Relaxed structures from a DFT study of gaseous Ru(CO)3(PMe3); name: tricarbonyl(trimethylphosphine)ruthenium

They can include metastable forms and fragments. An ion may have rearranged or come apart. Learned potentials proposed many of the starting structures.

The neutral form of Ru(CO)3(PMe3) (6 C, 9 H, 3 O, 1 P and 1 Ru atoms, singlet), relaxed in ωB97X-D3(BJ):
20
pbc="F F F"
Ru -0.304 0.104 -1.797
C -1.48 1.516 -1.367
O -2.345 2.199 -1.024
C -0.714 0.19 -3.674
O -0.928 0.251 -4.796
C -0.483 -1.773 -1.736
O -0.806 -2.871 -1.593
C -0.999 -0.43 1.583
P 0.333 0.05 0.448
C 1.675 -1.107 0.859
C 0.923 1.629 1.129
H -1.363 -1.43 1.305
H -1.834 0.278 1.476
H -0.655 -0.44 2.628
H 1.36 -2.128 0.599
H 2.564 -0.861 0.26
H 1.932 -1.062 1.928
H 1.78 1.984 0.539
H 1.224 1.526 2.183
H 0.12 2.376 1.049

The cation of Ru(CO)3(PMe3) (6 C, 9 H, 3 O, 1 P and 1 Ru atoms, charge +1, doublet), relaxed in ωB97X-D3(BJ):
20
pbc="F F F"
Ru -1.294 0.704 1.057
C -2.748 1.481 2.159
O -3.577 1.923 2.786
C -0.076 0.643 2.611
O 0.63 0.602 3.492
C -2.421 0.716 -0.561
O -3.047 0.713 -1.503
C 1.997 -0.577 0.514
P 0.422 -0.221 -0.304
C -0.067 -1.793 -1.056
C 0.86 0.861 -1.688
H 2.711 -0.998 -0.209
H 2.422 0.346 0.936
H 1.846 -1.302 1.327
H -0.956 -1.653 -1.688
H -0.307 -2.524 -0.27
H 0.751 -2.19 -1.675
H 1.213 1.831 -1.306
H 1.658 0.403 -2.292
H -0.016 1.034 -2.329

The anion of Ru(CO)3(PMe3) (6 C, 9 H, 3 O, 1 P and 1 Ru atoms, charge -1, doublet), relaxed in ωB97X-D3(BJ):
20
pbc="F F F"
Ru 1.715 0.091 -1.001
C 0.835 0.069 -2.685
O 0.163 0.05 -3.644
C 2.189 1.755 -0.216
O 2.35 2.774 0.34
C 2.35 -1.53 -0.239
O 2.61 -2.533 0.307
C -1.268 -1.453 -0.214
P -0.188 -0.011 0.11
C -0.085 -0.063 1.936
C -1.37 1.364 -0.13
H -0.701 -2.367 0.017
H -2.198 -1.429 0.378
H -1.509 -1.469 -1.288
H 0.516 -0.938 2.223
H 0.447 0.837 2.277
H -1.077 -0.116 2.417
H -1.617 1.424 -1.201
H -2.293 1.241 0.461
H -0.869 2.303 0.152
